Relaxed point defects in Ba3CuZrScO7 (P4/nmm)

Each is one defect in a periodic cell, named by the atoms that it adds and removes. Nearby atoms may have rearranged, and its site needn't be the most stable one. Unless it was free, the lattice is the bulk crystal's, which may come from another functional.

Sc in place of one O atom (Ba24Cu8O55Sc9Zr8, charge +3), loosely relaxed in r2SCAN:
104
Lattice="11.8009 0 0 0 11.8009 0 0 0 12.1531" pbc="T T T"
Cu 10.244 4.417 0.028
Cu 7.365 7.378 0.035
Cu 1.48 7.454 0.044
Cu 10.325 10.349 0.009
Cu 1.681 1.67 0.092
Cu 4.239 4.248 0.066
Ba 5.323 0.477 1.243
O 7.648 1.547 1.738
O 4.274 9.993 1.7
O 10.229 4.43 1.82
O 7.402 7.362 1.836
O 1.468 7.465 1.85
O 10.347 10.311 1.8
O 1.676 1.993 1.891
O 3.953 4.291 1.87
Ba 10.302 1.526 2.128
Ba 7.413 4.439 2.097
Ba 1.213 4.67 2.065
Ba 4.383 7.364 2.132
Ba 7.649 10.1 2.12
Ba 1.461 10.269 2.089
Ba 10.32 7.377 2.166
Sc 3.618 2.378 2.513
O 3.204 0.508 3.606
O 5.474 2.688 3.611
O 6.062 11.625 3.602
O 5.946 5.809 3.895
O 0.106 11.771 3.869
O 8.89 0.088 3.968
Zr 7.321 1.451 3.983
O 8.684 3.023 3.992
O 11.777 2.958 4.003
O 8.835 5.931 3.978
O 11.766 5.948 3.991
O 2.946 5.96 4.024
O 5.824 8.78 3.966
O 8.831 8.859 4.006
O 11.771 8.862 3.976
O 2.85 9 4.018
Sc 4.45 10.337 3.971
Zr 1.353 1.472 4.109
Sc 10.263 4.455 4.077
Sc 4.434 4.573 4.114
Zr 1.451 7.434 4.111
Zr 7.357 7.361 4.089
Sc 10.338 10.336 4.058
O 7.209 1.474 5.997
O 4.424 10.462 6.031
O 1.559 1.508 6.073
Ba 4.415 1.482 6.138
O 4.403 4.36 6.102
O 10.306 4.448 6.135
O 7.333 7.342 6.098
O 1.434 7.401 6.127
Ba 10.306 7.39 6.142
Ba 7.376 10.328 6.104
O 10.361 10.373 6.106
Ba 10.227 1.505 6.16
Ba 1.392 4.513 6.186
Ba 7.407 4.453 6.185
Ba 4.399 7.441 6.158
Ba 1.438 10.284 6.198
Zr 4.414 10.351 8.117
O 2.934 0.006 8.245
O 8.83 0.014 8.171
O 11.787 0.028 8.239
Sc 1.467 1.494 8.216
Sc 7.347 1.486 8.179
O 8.838 2.954 8.184
Zr 4.405 4.431 8.176
Zr 10.305 4.439 8.193
O 2.934 5.895 8.248
O 5.867 5.902 8.246
Sc 1.458 7.396 8.237
Sc 7.357 7.387 8.202
O 2.953 8.87 8.183
O 5.88 8.877 8.176
O 8.845 8.869 8.226
Zr 10.309 10.35 8.158
O 5.878 0.01 8.257
O 2.941 2.965 8.285
O 5.885 2.975 8.253
O 11.798 2.974 8.254
O 8.828 5.901 8.261
O 11.776 5.913 8.275
O 11.788 8.886 8.261
Ba 4.382 1.512 10.009
Ba 4.419 7.352 10.042
Ba 7.365 10.326 10.022
Ba 10.353 1.484 10.051
Ba 1.455 4.446 10.088
Ba 7.343 4.44 10.071
Ba 10.3 7.404 10.076
Ba 1.46 10.363 10.063
O 4.411 10.293 10.318
O 7.404 1.489 10.351
O 4.431 4.424 10.432
O 10.285 4.413 10.391
O 1.482 7.408 10.418
O 7.34 7.406 10.405
O 10.292 10.373 10.371
O 1.477 1.454 10.474
Cu 4.263 9.94 12.047
Cu 7.696 1.589 12.086

Sc in place of one O atom (Ba24Cu8O55Sc9Zr8, charge +5), loosely relaxed in r2SCAN:
104
Lattice="11.8009 0 0 0 11.8009 0 0 0 12.1531" pbc="T T T"
Cu 1.534 7.367 0.023
Cu 7.386 7.393 0.008
Cu 4.432 10.342 0.003
Cu 1.387 1.462 0.067
Cu 10.401 10.435 0.134
O 10.352 4.578 1.627
O 7.288 1.435 1.702
O 1.289 1.29 1.848
O 4.291 4.402 1.757
O 1.503 7.451 1.806
O 7.373 7.533 1.793
O 4.37 10.367 1.781
Ba 10.164 1.594 1.94
O 10.525 10.579 1.923
Ba 7.268 4.559 2.003
Ba 4.381 1.467 2.056
Ba 1.464 4.557 2.055
Ba 4.438 7.415 2.1
Ba 10.333 7.571 2.084
Ba 1.561 10.243 2.061
Ba 7.377 10.353 2.108
O 8.675 3.147 3.667
Sc 10.3 4.63 3.737
Zr 1.394 1.515 3.837
O 5.793 2.95 3.816
O 11.716 2.994 3.797
O 8.856 6.048 3.798
O 11.769 6.029 3.818
O 5.852 0.045 3.858
O 8.912 0.164 3.924
Zr 7.24 1.516 3.867
O 2.89 5.892 3.928
O 5.892 5.95 3.906
O 5.941 8.929 3.929
O 2.81 0.007 4.026
Sc 4.379 4.448 3.961
Zr 1.484 7.411 4.018
Zr 7.373 7.451 4.013
O 3.003 8.824 3.955
O 0.098 9.025 3.961
O 8.906 8.981 3.997
Sc 4.427 10.34 3.988
O 2.81 2.899 4.096
Sc 10.348 10.412 4.109
O 0.076 0.38 4.976
Ba 9.816 2.17 5.6
Ba 4.504 1.47 6.047
O 7.28 1.541 5.958
Ba 1.476 4.497 6.039
Ba 7.254 4.545 5.995
O 10.328 4.615 5.986
Ba 10.333 7.386 6.039
O 4.458 4.412 6.055
O 1.452 7.352 6.082
Ba 4.461 7.359 6.077
O 7.409 7.375 6.063
Ba 1.689 10.105 6.073
O 4.483 10.327 6.094
Ba 7.417 10.344 6.088
O 10.488 10.251 6.289
Sc 11.136 0.333 6.903
O 11.709 2.3 7.656
O 9.333 0.156 7.983
Zr 10.334 4.429 8.035
Sc 7.436 1.465 8.073
O 2.853 2.981 8.118
O 8.834 3.015 8.097
Zr 4.446 4.376 8.092
Zr 4.5 10.298 8.128
O 3.114 0.092 8.192
O 5.881 2.835 8.196
O 0.183 5.635 8.233
O 5.983 5.781 8.189
O 3.062 5.902 8.219
O 9.004 5.917 8.235
Sc 1.524 7.279 8.186
Sc 7.368 7.319 8.176
O 2.938 8.875 8.234
O 6.109 11.66 8.214
O 5.872 8.754 8.253
O 8.74 8.883 8.313
O 11.697 8.582 8.425
Zr 10.316 10.01 8.447
O 0.342 11.439 8.363
Sc 1.632 1.438 8.502
Ba 7.385 4.367 10.001
Ba 4.618 1.444 10.06
Ba 10.285 1.482 10.059
Ba 1.601 4.481 10.126
Ba 4.488 7.303 10.054
O 10.472 4.226 10.221
Ba 10.335 7.123 10.186
Ba 1.64 10.107 10.168
Ba 7.292 10.242 10.155
O 7.514 1.401 10.286
O 4.471 4.323 10.325
O 1.577 7.275 10.4
O 7.411 7.253 10.383
O 4.47 10.332 10.361
O 1.476 1.628 10.461
O 10.241 10.3 10.495
Cu 10.415 4.39 12.018
Cu 7.387 1.435 12.07
Cu 4.406 4.358 12.124

Sc in place of one O atom (Ba24Cu8O55Sc9Zr8, charge -1), relaxed in r2SCAN:
104
Lattice="11.8009 0 0 0 11.8009 0 0 0 12.1531" pbc="T T T"
Cu 7.371 1.502 0.036
Cu 4.429 4.428 0.008
Cu 10.31 4.526 0
Cu 1.503 7.371 0.036
Cu 7.447 7.446 0.033
Cu 4.525 10.309 -0.001
Sc 11.531 11.534 1.222
O 10.16 10.155 1.676
O 7.319 1.599 1.85
O 4.471 4.471 1.801
O 10.255 4.601 1.799
O 1.6 7.318 1.85
O 7.411 7.41 1.841
O 4.602 10.253 1.798
Ba 4.5 1.487 2.1
Ba 1.486 4.5 2.102
Ba 7.326 4.516 2.147
Ba 4.517 7.325 2.146
Ba 10.37 7.412 2.116
Ba 7.413 10.37 2.116
Ba 10.056 1.959 2.155
Ba 1.956 10.058 2.152
O 0.041 0.041 3.294
O 2.893 2.892 3.836
O 2.959 0.004 3.888
O 8.913 0.105 3.925
O 0.005 2.96 3.889
O 5.92 5.921 3.947
O 0.106 8.913 3.925
O 5.94 0.023 3.964
Zr 1.451 1.451 4.038
O 5.861 2.942 3.988
Sc 4.419 4.418 4.012
O 0.023 5.94 3.965
O 2.942 5.86 3.989
O 8.89 5.985 3.992
O 5.986 8.89 3.992
O 8.904 8.903 4.015
Sc 10.363 10.362 3.993
Zr 7.359 1.512 4.091
O 8.752 3.1 4.057
Sc 10.329 4.528 4.072
Zr 1.513 7.358 4.092
Zr 7.415 7.415 4.072
O 3.1 8.752 4.056
Sc 4.529 10.329 4.071
O 1.332 1.331 5.989
O 10.488 10.488 6.013
Ba 4.442 1.473 6.127
O 7.348 1.478 6.106
Ba 1.472 4.442 6.127
O 4.437 4.435 6.088
Ba 7.365 4.455 6.123
O 10.36 4.486 6.112
O 1.479 7.348 6.106
O 7.338 7.338 6.089
Ba 4.455 7.365 6.123
Ba 10.348 7.396 6.116
Ba 7.396 10.348 6.115
O 4.486 10.36 6.111
Ba 10.27 1.534 6.158
Ba 1.533 10.27 6.159
O 8.855 8.855 8.01
O 2.954 2.954 8.087
Zr 4.42 4.42 8.143
Zr 10.331 10.33 8.104
O 5.893 0.01 8.247
O 8.853 0.004 8.161
Sc 1.469 1.468 8.204
Sc 7.365 1.485 8.227
O 5.891 2.961 8.242
O 8.842 2.98 8.205
O 11.794 2.963 8.158
Zr 10.332 4.439 8.172
O 0.011 5.892 8.248
O 2.962 5.891 8.241
O 8.855 5.906 8.235
Sc 1.486 7.365 8.226
Sc 7.387 7.387 8.184
O 2.981 8.842 8.205
O 0.004 8.852 8.161
O 5.905 8.855 8.235
Zr 4.439 10.332 8.171
O 2.964 11.794 8.157
O 5.897 5.896 8.261
O 11.789 11.789 8.295
Ba 10.343 7.38 10.031
Ba 7.382 10.343 10.032
Ba 4.357 1.48 10.081
Ba 10.345 1.461 10.091
Ba 1.481 4.356 10.082
Ba 7.371 4.433 10.063
Ba 4.433 7.371 10.062
Ba 1.462 10.344 10.092
O 1.59 1.589 10.24
O 10.113 10.113 10.191
O 7.378 1.492 10.391
O 4.392 4.392 10.359
O 10.326 4.433 10.357
O 1.493 7.38 10.392
O 7.423 7.423 10.388
O 4.431 10.327 10.356
Cu 10.053 10.051 11.983
Cu 1.377 1.371 12.151

Sc in place of one O atom (Ba24Cu8O55Sc9Zr8, charge +2, atomic moments summing to 0.5 μB), loosely relaxed in r2SCAN:
104
Lattice="11.8009 0 0 0 11.8009 0 0 0 12.1531" pbc="T T T"
Cu 7.351 1.494 0.021
Cu 4.424 4.419 0.003
Cu 1.502 7.354 0.028
Cu 7.439 7.426 0.032
Cu 4.516 10.296 0
Sc 11.619 11.585 1.34
O 10.148 10.281 1.631
O 7.31 1.567 1.819
O 4.454 4.446 1.788
O 10.249 4.575 1.789
O 1.589 7.309 1.83
O 7.411 7.403 1.835
O 4.578 10.244 1.793
Ba 4.514 1.482 2.113
Ba 9.98 1.967 2.106
Ba 1.472 4.505 2.108
Ba 7.314 4.52 2.149
Ba 4.528 7.293 2.149
Ba 10.347 7.373 2.135
Ba 2.007 9.96 2.113
Ba 7.371 10.336 2.139
O 0.09 0.005 3.264
O 2.888 2.88 3.81
O 2.932 11.785 3.837
O 8.931 0.107 3.899
O 11.776 2.901 3.852
O 0.107 8.914 3.871
O 5.934 0.019 3.957
O 5.869 2.929 3.966
O 8.776 3.067 3.99
Sc 4.419 4.416 4.019
O 0.019 5.923 3.955
O 2.931 5.855 3.977
O 5.919 5.916 3.956
O 8.89 5.969 3.99
O 3.087 8.751 4.028
O 5.979 8.888 3.993
O 8.913 8.898 3.979
Sc 10.351 10.345 4.01
Zr 1.471 1.462 4.074
Zr 7.356 1.494 4.098
Sc 10.332 4.508 4.076
Zr 1.5 7.343 4.103
Zr 7.412 7.405 4.08
Sc 4.518 10.326 4.09
O 1.362 1.354 6.015
O 10.487 10.476 6.016
O 7.367 1.488 6.1
O 4.423 4.415 6.089
O 10.36 4.449 6.11
Ba 1.485 4.451 6.15
Ba 7.362 4.459 6.123
O 1.471 7.365 6.107
Ba 4.458 7.363 6.127
O 7.372 7.369 6.094
Ba 10.339 7.381 6.133
Ba 7.384 10.335 6.136
O 4.453 10.369 6.118
Ba 4.45 1.48 6.151
Ba 10.267 1.546 6.156
Ba 1.544 10.264 6.16
O 2.953 2.953 8.129
Zr 4.424 4.425 8.144
O 8.874 8.873 8.099
Zr 10.347 10.349 8.087
O 5.898 0.009 8.244
O 8.863 0.01 8.168
Sc 1.473 1.473 8.214
Sc 7.37 1.485 8.207
O 5.895 2.959 8.248
O 8.857 2.968 8.231
O 11.794 2.958 8.2
Zr 10.335 4.441 8.164
O 0.006 5.901 8.243
O 2.961 5.897 8.245
O 5.901 5.9 8.248
O 8.861 5.904 8.233
Sc 1.485 7.376 8.218
Sc 7.387 7.388 8.186
O 0.007 8.869 8.188
O 2.971 8.855 8.232
O 5.903 8.861 8.238
Zr 4.435 10.334 8.174
O 2.957 11.798 8.206
O 11.799 0.003 8.308
Ba 10.304 1.503 10.026
Ba 10.335 7.375 10.017
Ba 7.377 10.333 10.014
Ba 4.399 1.488 10.059
Ba 1.482 4.408 10.059
Ba 7.373 4.442 10.054
Ba 4.439 7.371 10.059
Ba 1.478 10.328 10.068
O 10.216 10.247 10.241
O 1.593 1.589 10.314
O 7.412 1.461 10.398
O 4.403 4.4 10.364
O 10.332 4.434 10.363
O 1.463 7.405 10.402
O 7.428 7.419 10.398
O 4.433 10.339 10.371
Cu 10.122 10.138 11.983
Cu 1.193 1.435 12.111
Cu 10.303 4.511 12.149

Sc in place of one O atom (Ba24Cu8O55Sc9Zr8, charge +4, atomic moments summing to 0.6 μB), loosely relaxed in r2SCAN:
104
Lattice="11.8009 0 0 0 11.8009 0 0 0 12.1531" pbc="T T T"
Cu 10.246 4.425 0.01
Cu 7.361 7.372 0.037
Cu 1.477 7.453 0.037
Cu 10.33 10.354 0.006
Cu 1.647 1.669 0.106
Cu 4.242 4.262 0.06
Ba 5.254 0.522 1.327
O 7.609 1.517 1.745
O 4.304 10.018 1.704
O 10.23 4.433 1.803
O 7.398 7.367 1.84
O 1.466 7.464 1.844
O 10.344 10.321 1.799
O 1.684 2.017 1.898
O 3.952 4.314 1.861
Ba 1.173 4.708 2.022
Ba 10.278 1.526 2.116
Ba 7.445 4.451 2.087
Ba 4.386 7.37 2.122
Ba 7.638 10.111 2.107
Ba 1.447 10.223 2.075
Ba 10.309 7.391 2.159
Sc 3.612 2.429 2.552
O 3.205 0.597 3.606
O 5.433 2.707 3.603
O 6.046 11.635 3.625
O 5.959 5.819 3.898
O 0.103 11.759 3.87
O 8.89 0.091 3.973
Zr 7.341 1.444 4
O 0.019 2.977 3.975
O 8.692 3.018 3.975
O 2.927 5.918 4.012
O 8.84 5.929 3.974
O 11.767 5.947 3.981
O 5.823 8.774 3.974
O 8.826 8.871 3.996
O 11.774 8.862 3.972
O 2.856 8.99 4.003
Sc 4.469 10.298 3.993
Zr 1.321 1.441 4.104
Sc 10.27 4.456 4.08
Sc 4.472 4.612 4.121
Zr 1.448 7.429 4.119
Zr 7.374 7.368 4.099
Sc 10.332 10.325 4.064
O 7.211 1.487 6
O 4.413 10.452 6.031
O 1.572 1.518 6.056
Ba 4.426 1.461 6.146
O 4.388 4.337 6.087
O 10.31 4.434 6.127
O 7.344 7.346 6.1
O 1.446 7.395 6.124
Ba 7.38 10.326 6.122
O 10.358 10.37 6.104
Ba 10.225 1.503 6.177
Ba 1.384 4.513 6.195
Ba 7.421 4.45 6.195
Ba 4.401 7.443 6.18
Ba 10.311 7.387 6.154
Ba 1.438 10.27 6.207
Zr 4.416 10.342 8.125
O 2.938 0.008 8.243
O 5.876 0.011 8.246
O 8.831 0.011 8.167
O 11.789 0.028 8.232
Sc 1.467 1.488 8.206
Sc 7.352 1.485 8.189
O 0.001 2.967 8.248
O 8.841 2.951 8.18
Zr 4.408 4.426 8.164
Zr 10.305 4.436 8.195
O 2.937 5.887 8.245
O 5.864 5.899 8.233
Sc 1.46 7.393 8.243
Sc 7.361 7.383 8.209
O 2.953 8.866 8.184
O 5.885 8.873 8.172
O 8.845 8.868 8.231
Zr 10.313 10.346 8.163
O 2.946 2.955 8.285
O 5.88 2.967 8.25
O 8.831 5.898 8.255
O 11.78 5.907 8.259
O 11.791 8.882 8.257
Ba 4.396 1.493 10.016
Ba 4.423 7.353 10.039
Ba 7.368 10.322 10.029
Ba 10.348 1.479 10.051
Ba 1.451 4.444 10.078
Ba 7.344 4.44 10.066
Ba 10.302 7.4 10.083
Ba 1.459 10.36 10.063
O 4.418 10.287 10.317
O 7.406 1.486 10.352
O 4.436 4.41 10.434
O 10.291 4.411 10.378
O 1.482 7.401 10.412
O 7.336 7.398 10.405
O 10.297 10.375 10.368
O 1.483 1.446 10.493
Cu 7.657 1.567 12.094
Cu 4.306 9.962 12.05

Sc in place of one Ba atom (Ba23Cu8O56Sc9Zr8, charge +1), loosely relaxed in r2SCAN:
104
Lattice="11.8009 0 0 0 11.8009 0 0 0 12.1531" pbc="T T T"
Cu 1.46 1.479 0.024
Cu 7.4 1.478 0.023
Cu 10.325 4.414 0.001
Cu 4.429 4.451 0.005
Cu 1.479 7.375 0.021
Cu 7.37 7.375 0.019
Cu 4.43 10.309 0.006
Cu 10.324 10.336 0.002
O 1.364 1.472 1.808
O 7.507 1.47 1.806
O 10.325 4.395 1.783
O 4.421 4.557 1.778
O 1.497 7.374 1.812
O 7.352 7.376 1.811
O 4.423 10.215 1.78
O 10.323 10.355 1.784
Ba 10.327 1.473 2.095
Ba 1.491 4.419 2.084
Ba 7.359 4.419 2.082
Ba 4.423 7.376 2.105
Ba 10.324 7.375 2.105
Ba 1.491 10.333 2.086
Ba 7.36 10.331 2.083
Sc 4.419 1.469 2.949
O 5.764 2.809 3.749
O 3.083 0.136 3.77
O 5.765 0.137 3.756
O 3.083 2.811 3.757
O 8.853 5.909 3.92
O 11.797 5.91 3.919
O 8.852 8.841 3.919
O 11.797 8.84 3.921
Zr 1.431 1.475 4.026
Zr 7.415 1.475 4.023
O 0.047 2.97 3.966
O 8.795 2.974 3.966
Sc 10.325 4.441 3.991
Sc 4.424 4.459 3.979
O 2.922 5.867 3.967
O 5.929 5.864 3.963
Zr 1.463 7.375 4.037
Zr 7.386 7.374 4.036
O 2.92 8.884 3.962
O 5.926 8.881 3.962
Sc 4.425 10.287 3.984
Sc 10.325 10.309 3.992
O 0.051 11.777 3.966
O 8.799 11.779 3.971
O 1.545 1.478 6.053
O 7.298 1.476 6.051
Ba 10.323 1.475 6.128
O 4.425 4.359 6.076
Ba 7.392 4.45 6.115
O 10.325 4.431 6.09
Ba 1.455 4.451 6.118
O 1.462 7.375 6.078
Ba 4.423 7.373 6.106
O 7.386 7.376 6.077
Ba 10.325 7.374 6.093
Ba 1.458 10.3 6.116
Ba 7.391 10.299 6.119
O 10.325 10.317 6.091
O 4.427 10.384 6.078
Ba 4.422 1.472 6.262
Zr 4.424 4.422 8.144
Zr 10.325 4.425 8.139
Zr 4.424 10.326 8.145
Zr 10.325 10.324 8.14
O 2.958 0 8.247
O 5.89 0.001 8.25
O 8.853 -0.001 8.213
Sc 1.477 1.474 8.196
Sc 7.37 1.474 8.196
O 5.891 2.948 8.247
O 8.854 2.949 8.216
O 11.796 2.95 8.216
O 0.001 5.89 8.234
O 2.955 5.893 8.217
O 5.893 5.894 8.219
O 8.848 5.889 8.231
Sc 1.475 7.375 8.187
Sc 7.374 7.375 8.186
O 0.001 8.86 8.232
O 2.956 8.856 8.222
O 5.893 8.855 8.22
O 8.848 8.86 8.234
O 11.796 11.8 8.216
O 2.958 2.948 8.251
Ba 10.324 7.375 10.047
Ba 4.425 1.475 10.149
Ba 10.327 1.474 10.054
Ba 1.48 4.419 10.054
Ba 7.369 4.419 10.055
Ba 4.424 7.375 10.056
Ba 1.48 10.332 10.056
Ba 7.369 10.331 10.054
O 1.479 1.475 10.391
O 7.368 1.476 10.39
O 4.428 4.42 10.362
O 10.323 4.42 10.363
O 1.474 7.374 10.392
O 7.374 7.373 10.391
O 4.427 10.33 10.363
O 10.324 10.33 10.363

Sc in place of one Cu atom (Ba24Cu7O56Sc9Zr8, charge +2), loosely relaxed in r2SCAN:
104
Lattice="11.8009 0 0 0 11.8009 0 0 0 12.1531" pbc="T T T"
Cu 7.377 1.464 0.009
Sc 1.438 2.374 0.009
Cu 1.479 7.361 0.014
Cu 7.373 7.376 0.004
O 1.481 1.431 1.612
O 4.289 4.339 1.744
O 10.483 4.313 1.74
O 7.377 1.46 1.8
O 1.48 7.371 1.809
O 7.373 7.389 1.792
O 4.445 10.314 1.773
O 10.301 10.311 1.772
Ba 7.37 4.411 2.114
Ba 4.43 7.392 2.113
Ba 10.326 7.398 2.116
Ba 1.475 10.323 2.094
Ba 7.376 10.304 2.122
Ba 4.487 1.43 2.161
Ba 10.259 1.43 2.167
Ba 1.476 4.597 2.296
O 0.014 0.013 3.87
O 2.938 0.01 3.88
O 5.909 0 3.946
O 0.021 2.934 3.933
O 2.932 2.934 3.915
O 5.906 2.945 3.907
O 8.847 2.945 3.906
O 5.9 5.878 3.868
O 8.854 5.877 3.858
O 5.903 8.827 3.949
O 8.853 8.827 3.948
O 0.006 8.86 3.916
O 2.947 8.858 3.916
O 8.844 -0.001 3.954
Zr 7.374 1.469 4.041
Sc 4.424 4.408 4.002
Sc 10.33 4.409 4.002
O 2.952 5.923 3.983
O 11.799 5.925 3.971
Zr 7.377 7.355 4.019
Sc 4.427 10.322 3.99
Sc 10.328 10.322 3.99
Zr 1.475 1.473 4.073
Zr 1.475 7.423 4.056
O 1.479 1.439 6.083
Ba 4.446 1.456 6.074
O 7.374 1.494 6.072
Ba 10.307 1.461 6.077
O 4.432 4.396 6.08
Ba 7.375 4.408 6.077
O 10.314 4.405 6.078
Ba 1.471 4.453 6.078
O 7.384 7.293 6.063
O 1.476 7.433 6.078
Ba 4.441 7.38 6.076
Ba 10.322 7.378 6.079
Ba 1.475 10.325 6.081
O 4.393 10.344 6.083
Ba 7.372 10.297 6.075
O 10.361 10.346 6.083
Sc 1.474 1.475 8.135
Zr 4.424 4.408 8.11
Zr 10.328 4.409 8.109
Sc 1.474 7.422 8.144
Zr 4.427 10.322 8.121
Zr 10.327 10.322 8.121
Sc 7.373 1.469 8.153
O 0.009 2.946 8.235
O 2.942 2.945 8.246
O 5.894 2.951 8.242
O 8.855 2.952 8.24
O 2.961 5.913 8.172
O 11.791 5.912 8.179
Sc 7.377 7.358 8.168
O 5.892 8.84 8.2
O 8.86 8.842 8.2
O 0.001 8.868 8.24
O 2.952 8.866 8.241
O 5.898 11.795 8.208
O 8.852 11.795 8.2
O 0.002 0.002 8.281
O 2.95 0.002 8.273
O 5.889 5.871 8.274
O 8.863 5.871 8.274
Ba 1.476 4.62 9.87
Ba 4.501 1.432 10.001
Ba 10.242 1.433 9.991
Ba 7.376 4.423 10.03
Ba 4.433 7.384 10.037
Ba 10.318 7.388 10.025
Ba 7.376 10.306 10.027
Ba 1.475 10.31 10.063
O 7.379 1.469 10.38
O 4.309 4.365 10.375
O 10.436 4.362 10.372
O 1.477 7.362 10.381
O 7.373 7.384 10.379
O 4.449 10.315 10.354
O 10.297 10.317 10.355
O 1.481 1.399 10.597
Cu 4.13 4.228 12.14
Cu 10.619 4.222 12.135
Cu 4.436 10.333 12.145
Cu 10.311 10.331 12.145

Sc in place of one Cu atom (Ba24Cu7O56Sc9Zr8, charge +1, atomic moments summing to 0.5 μB), loosely relaxed in r2SCAN:
104
Lattice="11.8009 0 0 0 11.8009 0 0 0 12.1531" pbc="T T T"
Cu 7.375 1.469 0.012
Sc 0.942 2.013 0.001
Cu 1.48 7.374 0.012
Cu 7.381 7.363 0.008
O 1.551 1.381 1.688
O 7.378 1.465 1.805
O 10.409 4.349 1.755
O 4.436 4.454 1.775
O 1.483 7.37 1.805
O 7.377 7.365 1.798
O 4.431 10.325 1.77
O 10.304 10.321 1.775
Ba 4.425 1.468 2.122
Ba 7.359 4.423 2.121
Ba 4.442 7.377 2.126
Ba 10.33 7.387 2.123
Ba 1.481 10.325 2.119
Ba 7.371 10.31 2.124
Ba 10.215 1.416 2.205
Ba 1.533 4.541 2.208
O 0.009 0.011 3.907
O 2.943 0.006 3.934
O 5.897 0.004 3.929
O 0.018 2.933 3.896
O 2.938 2.942 3.895
O 5.899 2.944 3.918
O 8.837 2.944 3.942
O 0.008 5.915 3.947
O 5.915 5.894 3.941
O 8.862 5.889 3.893
O 5.914 8.839 3.936
O 8.857 8.835 3.929
O 0.006 8.853 3.919
O 2.947 8.855 3.924
Zr 7.348 1.472 4.047
Sc 4.435 4.422 3.991
Sc 10.339 4.412 3.987
O 2.954 5.92 3.97
Zr 1.478 7.405 4.048
Zr 7.385 7.365 4.03
Sc 4.427 10.323 3.988
Sc 10.328 10.316 3.991
O 8.83 11.796 3.969
Zr 1.476 1.475 4.055
O 1.475 1.487 6.078
Ba 4.427 1.466 6.079
O 7.349 1.485 6.075
Ba 10.311 1.464 6.081
Ba 1.483 4.444 6.078
O 4.416 4.387 6.081
Ba 7.378 4.424 6.073
O 10.346 4.396 6.08
O 1.472 7.411 6.075
Ba 4.444 7.378 6.074
O 7.408 7.355 6.069
Ba 10.33 7.369 6.078
Ba 1.482 10.325 6.081
O 4.423 10.321 6.081
Ba 7.369 10.309 6.077
O 10.347 10.322 6.081
Sc 7.354 1.469 8.15
Zr 4.436 4.417 8.118
Zr 10.34 4.411 8.118
Sc 1.48 7.401 8.149
Zr 4.427 10.325 8.12
Zr 10.332 10.314 8.118
O 11.797 0 8.247
Sc 1.476 1.475 8.154
O 5.895 2.948 8.235
O 8.846 2.957 8.208
O 2.967 5.911 8.184
O 5.906 5.885 8.21
O 11.798 5.903 8.204
Sc 7.383 7.367 8.163
O 5.9 8.849 8.214
O 8.864 8.845 8.221
O 0.001 8.857 8.235
O 2.954 8.86 8.229
O 2.954 11.798 8.213
O 5.89 11.799 8.225
O 8.84 11.782 8.184
O 0.009 2.943 8.265
O 2.948 2.954 8.259
O 8.869 5.878 8.253
Ba 10.187 1.42 9.945
Ba 1.532 4.565 9.948
Ba 4.433 1.469 10.034
Ba 7.365 4.428 10.034
Ba 4.445 7.379 10.029
Ba 10.322 7.383 10.024
Ba 1.484 10.317 10.035
Ba 7.371 10.307 10.025
O 4.435 4.454 10.349
O 7.383 1.467 10.381
O 10.39 4.365 10.365
O 1.479 7.365 10.381
O 7.377 7.365 10.381
O 4.431 10.323 10.352
O 10.303 10.321 10.351
O 1.573 1.357 10.502
Cu 10.511 4.245 12.141
Cu 4.405 4.419 12.144
Cu 4.429 10.323 12.143
Cu 10.325 10.342 12.145
